Relaxed crystal structures

SrCu2Te2 (Pnma), relaxed in r2SCAN+rVV10:
{"group": "Pnma", "cell": {"a": 10.181, "b": 4.279, "c": 11.074}, "sites": [["Sr", "4c", 0.2529, 0.25, 0.3131], ["Cu", "4c", 0.0508, 0.25, 0.5823], ["Cu", "4c", 0.0574, 0.25, 0.0443], ["Te", "4c", 0.4788, 0.25, 0.684], ["Te", "4c", 0.3198, 0.25, 0.0285]]}

Cu2ThTe3 (Cmcm), relaxed in r2SCAN+rVV10:
{"group": "Cmcm", "cell": {"a": 4.347, "b": 14.282, "c": 9.986}, "sites": [["Th", "4c", 0, 0.741, 0.25], ["Cu", "8f", 0, 0.5233, 0.1219], ["Te", "4c", 0, 0.0751, 0.25], ["Te", "8f", 0, 0.3473, 0.0657]]}

RaCu2Te2 (Pnma), relaxed in r2SCAN+rVV10:
{"group": "Pnma", "cell": {"a": 10.101, "b": 4.505, "c": 11.557}, "sites": [["Ra", "4c", 0.2382, 0.25, 0.3285], ["Cu", "4c", 0.0522, 0.25, 0.6197], ["Cu", "4c", 0.0847, 0.25, 0.0473], ["Te", "4c", 0.4771, 0.25, 0.6628], ["Te", "4c", 0.3485, 0.25, 0.045]]}

LaCuTe2 (Pnma), relaxed in r2SCAN+rVV10:
{"group": "Pnma", "cell": {"a": 7.779, "b": 4.323, "c": 13.621}, "sites": [["La", "4c", 0.8463, 0.25, 0.8589], ["Cu", "4c", 0.7595, 0.25, 0.1305], ["Te", "4c", 0.2196, 0.25, 0.9681], ["Te", "4c", 0.4556, 0.25, 0.2154]]}

LaCuTe2 (Pnma), relaxed in r2SCAN+rVV10:
{"group": "Pnma", "cell": {"a": 7.538, "b": 4.249, "c": 13.975}, "sites": [["La", "4c", 0.8215, 0.25, 0.8546], ["Cu", "4c", 0.5581, 0.25, 0.0491], ["Te", "4c", 0.2328, 0.25, 0.969], ["Te", "4c", 0.4565, 0.25, 0.228]]}
